Relaxed surfaces of LiPd3H4 (Pm-3m)

Miller indices refer to the conventional cell with roughly a = 4.1 Å. A slab's termination, or an adsorbate's site, needn't be the most stable one. Unless it was free, the lattice is the bulk crystal's, which may come from another functional.

A (111) slab with CO added as an adsorbate (1 C, 16 H, 4 Li, 1 O and 12 Pd atoms), relaxed in RPBE with the first 22 atoms held:
34
Lattice="5.7984 0 0 2.8992 5.0216 0 0 0 23.7487" pbc="T T F"
H 1.704 2.406 6.064
H 4.095 2.406 6.064
Li 5.798 3.41 6.712
Pd 2.899 3.375 6.919
Pd 1.445 0.942 7.041
Pd 4.354 0.942 7.041
H 4.153 4.357 7.685
H 7.444 4.357 7.685
H 2.899 1.546 8.364
H 5.798 1.892 8.433
Li 0 0 9.441
Pd 2.899 0 9.441
Pd 1.45 2.511 9.441
Pd 4.349 2.511 9.441
H 1.45 0.837 10.624
H 4.349 0.837 10.624
H 2.899 3.348 10.624
H 5.798 3.348 10.624
Li 2.899 1.674 11.808
Pd 5.798 1.674 11.808
Pd 4.349 4.185 11.808
Pd 7.248 4.185 11.808
H 7.058 2.617 12.686
H 0.36 0.181 12.958
H 4.249 2.856 13.071
H 3.162 0.188 13.386
Pd 1.683 0.942 14.128
Pd 3.077 3.442 14.316
Li 5.921 3.382 14.316
Pd 4.566 0.857 14.403
H 6.067 1.548 15.056
H 3.043 1.766 15.083
C 7.915 4.344 15.857
O 7.717 4.335 17.008

A (111) slab with CO added as an adsorbate (1 C, 48 H, 12 Li, 1 O and 36 Pd atoms), relaxed in r2SCAN with the first 54 atoms held:
98
Lattice="8.5667 4.946 0 0 9.8919 0 0 0 23.6062" pbc="T T F"
H 0 4.52 6.096
H 5.711 4.52 6.096
H 2.856 4.86 6.143
H 2.856 9.466 6.096
H 0 9.806 6.143
H 5.711 9.806 6.143
Li 0 6.464 6.696
Li 5.711 6.464 6.696
Li 2.856 11.41 6.696
Pd 1.432 4.014 7.003
Pd 4.279 4.014 7.003
Pd 1.423 8.96 7.003
Pd 4.288 8.96 7.003
Pd 7.134 8.96 7.003
Pd 7.143 13.906 7.003
Pd 0 1.453 7.169
Pd 2.856 6.399 7.169
Pd 5.711 11.345 7.169
H 0 3.115 7.807
H 2.856 8.061 7.807
H 5.711 13.007 7.807
H 2.856 3.353 7.861
H 0 8.299 7.861
H 5.711 8.299 7.861
H 1.528 0.966 8.411
H 1.328 5.912 8.411
H 4.384 5.912 8.411
H 7.039 5.912 8.411
H 4.183 10.858 8.411
H 7.239 10.858 8.411
Li 0 0 9.387
Pd 1.428 2.473 9.387
Pd 4.283 2.473 9.387
Pd 0 4.946 9.387
Li 2.856 4.946 9.387
Pd 5.711 4.946 9.387
Pd 1.428 7.419 9.387
Pd 4.283 7.419 9.387
Pd 7.139 7.419 9.387
Pd 2.856 9.892 9.387
Li 5.711 9.892 9.387
Pd 7.139 12.365 9.387
H 0 1.649 10.553
H 2.856 1.649 10.553
H 1.428 4.122 10.553
H 4.283 4.122 10.553
H 7.139 4.122 10.553
H 0 6.595 10.553
H 2.856 6.595 10.553
H 5.711 6.595 10.553
H 1.428 9.068 10.553
H 4.283 9.068 10.553
H 7.139 9.068 10.553
H 5.711 11.541 10.553
Pd 5.711 8.354 11.644
Pd 1.433 0.887 11.689
Pd 2.868 3.378 11.683
Pd 1.422 5.833 11.689
Pd 4.279 5.847 11.708
Pd 7.141 5.848 11.709
Pd 4.278 10.817 11.711
Pd 7.147 10.816 11.712
Pd 8.553 13.271 11.684
Li 5.711 3.371 11.773
Li 2.863 8.259 11.857
Li 8.556 8.259 11.858
H 5.71 5.304 12.61
H 2.868 4.896 12.726
H 5.714 9.907 12.685
H 8.555 14.793 12.72
H 0.007 5.144 12.804
H 2.863 10.075 12.825
H 4.337 2.612 13.149
H 7.081 12.504 13.152
H 1.216 2.629 13.437
H 1.631 7.577 13.442
H 4.101 7.576 13.5
H 7.311 7.576 13.495
Pd 1.399 4.237 14.015
Pd 1.448 9.185 14.018
Pd 4.29 9.213 14.018
Pd 7.12 9.209 14.022
Pd 4.277 4.149 14.082
Pd 7.14 4.149 14.083
Pd 2.854 6.594 14.199
Pd 8.559 6.596 14.2
Pd 5.709 11.642 14.186
Li 2.82 1.72 14.519
Li 0.029 6.662 14.518
Li 5.708 6.696 14.505
H 4.559 10.636 15.031
H 6.856 10.633 15.033
H 1.187 0.713 15.051
H 3.999 5.612 15.053
H 7.418 5.612 15.055
H 1.659 5.654 15.051
C 5.709 3.481 15.476
O 5.705 3.512 16.644

A (111) slab with N added as an adsorbate (16 H, 4 Li, 1 N and 12 Pd atoms), relaxed in RPBE with the first 22 atoms held:
33
Lattice="5.7984 0 0 2.8992 5.0216 0 0 0 23.7487" pbc="T T F"
H 5.798 1.256 6.1
H 2.899 1.589 6.151
Li 5.798 3.185 6.816
Pd 1.453 0.717 6.993
Pd 4.345 0.717 6.993
Pd 2.899 3.137 7.183
H 2.899 0.058 7.842
H 2.899 4.823 7.805
H 4.452 2.666 8.473
H 7.145 2.666 8.473
Li 2.899 1.674 9.441
Pd 5.798 1.674 9.441
Pd 4.349 4.185 9.441
Pd 7.248 4.185 9.441
H 1.45 0.837 10.624
H 4.349 0.837 10.624
H 2.899 3.348 10.624
H 5.798 3.348 10.624
Li 0 0 11.808
Pd 2.899 0 11.808
Pd 1.45 2.511 11.808
Pd 4.349 2.511 11.808
H 5.8 1.923 12.639
H 4.557 4.162 12.908
H 2.908 1.438 13.044
H 7.325 4.025 13.251
Pd 1.463 0.584 14.224
Pd 4.361 0.594 14.271
Pd 2.856 3.183 14.349
Li 5.782 3.073 14.456
H 1.706 2.065 15.124
H 4.078 2.127 15.116
N 2.935 4.895 15.391

A (111) slab with N added as an adsorbate (16 H, 4 Li, 1 N and 12 Pd atoms), relaxed in RPBE with the first 22 atoms held:
33
Lattice="5.7984 0 0 2.8992 5.0216 0 0 0 23.7487" pbc="T T F"
H 1.704 2.406 6.064
H 4.095 2.406 6.064
Li 5.798 3.41 6.712
Pd 2.899 3.375 6.919
Pd 1.445 0.942 7.041
Pd 4.354 0.942 7.041
H 4.153 4.357 7.685
H 7.444 4.357 7.685
H 2.899 1.546 8.364
H 5.798 1.892 8.433
Li 0 0 9.441
Pd 2.899 0 9.441
Pd 1.45 2.511 9.441
Pd 4.349 2.511 9.441
H 1.45 0.837 10.624
H 4.349 0.837 10.624
H 2.899 3.348 10.624
H 5.798 3.348 10.624
Li 2.899 1.674 11.808
Pd 5.798 1.674 11.808
Pd 4.349 4.185 11.808
Pd 7.248 4.185 11.808
H 4.573 2.64 12.689
H 5.522 0.119 12.842
H 5.993 4.963 13.031
H 1.495 2.457 13.387
Pd 4.264 0.8 14.135
Pd 2.884 3.305 14.304
Pd 1.384 0.856 14.398
Li 5.896 3.28 14.742
H 5.602 1.32 15.121
H 2.969 1.656 15.12
N 4.246 4.185 15.298

A (111) slab with N added as an adsorbate (16 H, 4 Li, 1 N and 12 Pd atoms), relaxed in RPBE with the first 22 atoms held:
33
Lattice="5.7984 0 0 2.8992 5.0216 0 0 0 23.7487" pbc="T T F"
H 5.798 1.256 6.1
H 2.899 1.589 6.151
Li 5.798 3.185 6.816
Pd 1.453 0.717 6.993
Pd 4.345 0.717 6.993
Pd 2.899 3.137 7.183
H 2.899 0.058 7.842
H 2.899 4.823 7.805
H 4.452 2.666 8.473
H 7.145 2.666 8.473
Li 2.899 1.674 9.441
Pd 5.798 1.674 9.441
Pd 4.349 4.185 9.441
Pd 7.248 4.185 9.441
H 1.45 0.837 10.624
H 4.349 0.837 10.624
H 2.899 3.348 10.624
H 5.798 3.348 10.624
Li 0 0 11.808
Pd 2.899 0 11.808
Pd 1.45 2.511 11.808
Pd 4.349 2.511 11.808
H 5.798 1.956 12.725
H 4.305 4.265 13.282
H 7.292 4.265 13.282
Pd 2.899 3.336 14.032
Pd 1.397 0.784 14.123
Pd 4.401 0.784 14.123
H 2.899 1.638 14.659
Li 5.798 3.357 14.757
N 5.798 1.768 15.9
H 4.999 1.408 16.437
H 6.598 1.408 16.437

A (311) slab (36 H, 9 Li and 27 Pd atoms), relaxed in r2SCAN with the first 28 atoms held:
72
Lattice="5.7111 0 0 2.8556 9.4708 0 0 0 26.4561" pbc="T T F"
Pd 1.428 1.291 11.402
Pd 4.283 1.291 11.402
Li 2.856 6.027 11.402
Pd 5.711 6.027 11.402
H 0 0 12.01
H 2.856 0 12.01
H 1.428 4.735 12.01
H 4.283 4.735 12.01
Pd 2.856 3.444 12.619
Li 5.711 3.444 12.619
Pd 4.283 8.179 12.619
Pd 7.139 8.179 12.619
H 1.428 2.152 13.228
H 4.283 2.152 13.228
H 2.856 6.888 13.228
H 5.711 6.888 13.228
Li 2.856 0.861 13.837
Pd 5.711 0.861 13.837
Pd 4.283 5.596 13.837
Pd 7.139 5.596 13.837
H 2.856 4.305 14.446
H 5.711 4.305 14.446
H 4.283 9.04 14.446
H 7.139 9.04 14.446
Pd 1.428 3.013 15.054
Pd 4.283 3.013 15.054
Li 2.856 7.749 15.054
Pd 5.711 7.749 15.054
H 5.604 0.405 7.386
H 2.838 0.633 7.427
Pd 4.205 9.049 7.876
Pd 7.05 8.98 7.87
H 2.807 7.763 8.225
H 5.6 7.888 8.198
Li 5.618 1.83 8.737
Pd 2.787 1.671 8.977
Pd 4.377 6.504 9.031
Pd 7.269 6.443 9.079
H 2.796 5.011 9.481
H 5.799 5.149 9.451
H 1.489 0.667 9.696
Pd 4.256 3.909 10.141
Li 5.758 8.66 10.128
Pd 1.397 3.874 10.163
Pd 2.846 8.628 10.245
H 2.907 2.673 10.434
H 5.67 2.85 10.56
H 4.471 7.137 10.698
H 7.302 7.408 10.659
H 5.621 1.703 15.514
H 2.834 1.566 15.722
H 7.001 6.552 15.945
H 3.992 6.332 16.074
Pd 1.439 0.41 16.155
Pd 4.293 0.437 16.235
Pd 2.699 5.132 16.385
Li 5.608 5.119 16.536
H 2.859 8.934 16.702
H 4.572 3.448 16.828
H 5.565 8.239 16.815
H 1.465 3.789 16.882
Pd 5.891 2.465 17.476
Pd 4.097 7.346 17.485
Pd 6.98 7.345 17.527
Li 2.943 2.614 17.686
H 2.707 6.217 17.923
H 1.439 1.382 18.478
H 3.893 1.194 18.626
Pd 2.653 0.075 18.664
Li 8.36 9.421 18.835
H 4.3 8.325 18.986
H 6.675 8.307 19.035

A (311) slab (56 H, 14 Li and 42 Pd atoms), relaxed in r2SCAN with the first 28 atoms held:
112
Lattice="5.7111 0 0 2.8556 9.4708 0 0 0 32.5442" pbc="T T F"
H 2.856 4.305 14.446
H 5.711 4.305 14.446
H 4.283 9.04 14.446
H 7.139 9.04 14.446
Pd 1.428 3.013 15.054
Pd 4.283 3.013 15.054
Li 2.856 7.749 15.054
Pd 5.711 7.749 15.054
H 2.856 1.722 15.663
H 5.711 1.722 15.663
H 4.283 6.457 15.663
H 7.139 6.457 15.663
Pd 1.428 0.43 16.272
Pd 4.283 0.43 16.272
Pd 2.856 5.166 16.272
Li 5.711 5.166 16.272
H 1.428 3.874 16.881
H 4.283 3.874 16.881
H 2.856 8.61 16.881
H 5.711 8.61 16.881
Li 2.856 2.583 17.49
Pd 5.711 2.583 17.49
Pd 4.283 7.318 17.49
Pd 7.139 7.318 17.49
H 1.428 1.291 18.099
H 4.283 1.291 18.099
H 2.856 6.027 18.099
H 5.711 6.027 18.099
H 5.557 0.336 7.289
H 2.771 0.562 7.376
Pd 4.141 8.943 7.762
Pd 6.996 8.918 7.793
H 2.738 7.754 8.106
H 5.552 7.831 8.131
Li 5.56 1.734 8.685
Pd 2.719 1.542 8.963
Pd 7.367 6.431 9.072
Pd 4.487 6.476 9.059
H 2.776 4.909 9.407
H 5.688 5.01 9.456
H 1.384 0.588 9.778
Pd 1.346 3.819 9.995
Pd 4.205 3.844 10.019
Li 5.774 8.618 10.096
Pd 2.875 8.698 10.197
H 2.861 2.611 10.373
H 5.634 2.868 10.442
H 7.415 7.399 10.529
H 4.587 7.037 10.705
Li 2.921 5.976 11.315
Pd 1.385 1.331 11.419
Pd 4.217 1.343 11.438
Pd 5.795 5.916 11.451
H 5.603 0.09 11.783
H 5.743 9.263 12.059
H 7.123 4.849 12.224
H 4.109 4.691 12.286
Li 5.675 3.42 12.501
Pd 2.806 3.508 12.594
Pd 4.344 8.152 12.572
Pd 7.17 8.168 12.591
H 1.517 2.204 13.013
H 5.732 6.844 13.137
H 2.902 7.162 13.072
H 4.433 1.95 13.153
Pd 5.71 0.83 13.848
Li 2.846 0.875 13.804
Pd 4.288 5.582 13.862
Pd 7.126 5.606 13.9
Pd 2.885 0.004 18.728
Li 5.685 0.019 18.742
Pd 7.136 4.772 18.727
Pd 4.298 4.756 18.765
H 2.865 3.257 19.437
H 5.681 3.452 19.414
H 4.218 8.318 19.552
H 6.988 8.514 19.643
Pd 1.438 2.176 19.88
Li 5.728 6.948 19.926
Pd 2.827 6.995 19.89
Pd 4.285 2.108 19.975
H 7.331 5.701 20.255
H 5.771 1.13 20.499
H 4.465 5.449 20.536
H 2.865 0.944 20.919
Pd 4.231 9.145 21.138
Pd 5.713 4.224 21.185
Li 2.799 4.262 21.205
Pd 7.067 9.082 21.368
H 2.699 7.715 21.642
H 5.787 7.518 21.895
H 1.188 3.157 22.175
Pd 4.355 6.469 22.181
H 3.926 2.933 22.293
Pd 7.215 6.44 22.345
Pd 2.604 1.769 22.58
Li 5.528 1.699 22.775
H 2.92 5.507 22.79
H 5.513 4.92 22.901
H 1.435 0.387 23.034
H 7.459 9.456 23.088
Pd 4.009 4.012 23.626
Pd 3.138 8.466 23.623
Pd 6.86 3.984 23.729
Li 5.83 8.653 23.881
H 2.635 2.901 24.11
H 4.23 7.526 24.76
Pd 5.383 6.186 24.853
Li 2.506 6.088 25.013
H 6.582 7.293 25.035
H 4.152 4.973 25.117
H 6.541 4.947 25.224

A (311) slab (36 H, 9 Li and 27 Pd atoms), relaxed in r2SCAN with the first 28 atoms held:
72
Lattice="5.7111 0 0 2.8556 9.4708 0 0 0 25.2385" pbc="T T F"
H 1.428 0.43 10.793
H 4.283 0.43 10.793
H 2.856 5.166 10.793
H 5.711 5.166 10.793
Pd 1.428 3.874 11.402
Pd 4.283 3.874 11.402
Pd 2.856 8.61 11.402
Li 5.711 8.61 11.402
H 2.856 2.583 12.01
H 5.711 2.583 12.01
H 4.283 7.318 12.01
H 7.139 7.318 12.01
Pd 1.428 1.291 12.619
Pd 4.283 1.291 12.619
Li 2.856 6.027 12.619
Pd 5.711 6.027 12.619
H 0 0 13.228
H 2.856 0 13.228
H 1.428 4.735 13.228
H 4.283 4.735 13.228
Pd 2.856 3.444 13.837
Li 5.711 3.444 13.837
Pd 4.283 8.179 13.837
Pd 7.139 8.179 13.837
H 1.428 2.152 14.446
H 4.283 2.152 14.446
H 2.856 6.888 14.446
H 5.711 6.888 14.446
H 5.701 3.265 7.424
H 3.997 8.065 7.4
Li 5.699 7.031 7.6
Pd 2.899 6.815 7.926
Pd 1.367 2.247 8.038
Pd 4.308 2.204 8.025
H 4.265 5.611 8.061
H 5.719 0.632 8.251
H 2.845 1.141 8.282
H 7.166 5.776 8.308
Li 2.826 4.352 8.769
Pd 5.634 4.555 8.787
Pd 4.286 9.039 8.844
Pd 7.191 9.029 8.916
H 5.742 8.122 9.315
H 1.211 3.344 9.353
H 4.405 3.288 9.361
H 2.694 7.795 9.729
Li 5.707 1.734 10.176
Pd 7.108 6.488 10.238
Pd 2.843 1.588 10.273
Pd 4.25 6.472 10.318
Pd 4.259 5.594 14.937
Pd 5.711 0.978 14.967
Pd 7.114 5.555 15.016
Li 2.802 0.788 15.09
H 2.754 4.185 15.551
H 5.795 4.004 15.836
H 6.854 8.703 15.793
Pd 1.478 3.01 16.281
Pd 4.337 3.02 16.328
Pd 5.637 7.573 16.387
Li 2.881 7.758 16.376
H 7.258 6.23 16.865
H 4.306 6.441 16.941
H 2.803 1.614 17.03
H 5.685 1.571 17.066
Pd 1.385 0.441 17.347
Pd 4.218 0.368 17.281
Pd 2.92 5.205 17.305
Li 5.725 5.076 17.593
H 4.057 3.983 17.805
H 5.605 8.744 17.775
H 2.846 9.038 17.808

A (210) slab (24 H, 6 Li and 18 Pd atoms), relaxed in r2SCAN with the first 20 atoms held:
48
Lattice="4.0384 0 0 0 9.03 0 0 0 25.1161" pbc="T T F"
Pd 0 0.903 10.752
H 2.019 0.903 10.752
H 0 5.418 10.752
Pd 2.019 5.418 10.752
Li 0 3.612 11.655
H 2.019 3.612 11.655
H 0 8.127 11.655
Pd 2.019 8.127 11.655
H 0 1.806 12.558
Pd 2.019 1.806 12.558
Pd 0 6.321 12.558
H 2.019 6.321 12.558
Li 0 0 13.461
H 2.019 0 13.461
H 0 4.515 13.461
Pd 2.019 4.515 13.461
Pd 0 2.709 14.364
H 2.019 2.709 14.364
H 0 7.224 14.364
Pd 2.019 7.224 14.364
H 2.019 7.978 7.325
Pd 0 7.976 7.383
H 0 6.089 7.927
Li 0 1.806 8.003
Pd 2.019 6.247 8.073
H 2.019 1.736 8.396
H 2.019 4.563 8.635
H 0 8.98 8.783
Pd 2.019 0.066 8.898
Pd 0 4.513 8.944
H 0 2.914 9.708
Pd 2.019 2.755 9.809
Li 0 7.167 9.8
H 2.019 7.107 10.087
Pd 2.019 0.879 15.119
H 0 0.793 15.266
Li 0 5.336 15.529
H 0 3.41 16.049
Pd 0 8.184 16.156
Pd 2.019 3.448 16.275
H 2.019 8.03 16.378
Pd 2.019 6.375 17.029
H 0 6.596 17.055
H 2.019 4.68 17.465
H 2.019 2.088 17.602
Li 0 2.194 17.611
H 0 0.183 17.729
Pd 2.019 0.348 17.735
